Tetragonal MgAuZn2Ge from first principles

This crystal was derived from CaAuZn2Ge (I4mm; itself a constructed crystal) by replacing Ca by Mg.

The DFT code relaxed the cell in PBEsol, with the DFT code's soft PAW datasets, plane waves to 420 eV, Gaussian smearing of 0.1 eV. A copy was also relaxed with the hybrid HSE06, the machine-learned potential PET-OMat-S and r2SCAN.

Computing times, on virtual CPUs of a shared AMD EPYC server
Method | k-points | One run
PBEsol | 9×9×9 | 38 s on 1 CPU
r2SCAN | 9×9×9 | 36 s on 1 CPU
HSE06 | 7×7×7 | 56 s on 4 CPUs
PET-OMat-S | n/a | under 1 s on 1 CPU
One run is the wall time to compute the 5-atom cell from scratch, at fixed geometry with those k-points, plus any analysis of its bands, orbitals and charges, which differs between methods.

HSE06 tends to make a metal's bands too wide and its moments too large, so a GGA is often nearer to measurement. The density of states is a broadened average over interpolated bands, and can be 20% or more from the value at the Fermi level itself.

Property | PBEsol | HSE06 | PET-OMat-S | r2SCAN
Formation energy (eV/atom) | −0.186 | −0.181 | −0.189 | −0.177
Volume per atom (Å³) | 17.44 | 18.00 | 18.34 | 17.65
Bulk modulus (GPa) | n/a | n/a | 69 | 82
Density of states at E_F (states/eV per atom) | 0.31 | 0.23 | n/a | 0.30
Highest phonon at Γ (cm⁻¹) | 240 | 233 | 232 | 240

It has no band gap in PBEsol. It has none in HSE06 either.

At 0 K, PBEsol finds no imaginary vibration at the zone centre.

The crystal is tetragonal (I4mm). Its primitive cell in JSON:
{"lattice_angstrom": [[-3.8159, 0.0, 0.0], [0.0, 3.8159, 0.0], [1.908, -1.908, -5.99]], "species": ["Mg", "Zn", "Zn", "Ge", "Au"], "fractional": [[0.0239, 0.0239, 0.0478], [0.7553, 0.2553, 0.5106], [0.2553, 0.7553, 0.5106], [0.3951, 0.3951, 0.7902], [0.6037, 0.6037, 0.2074]]}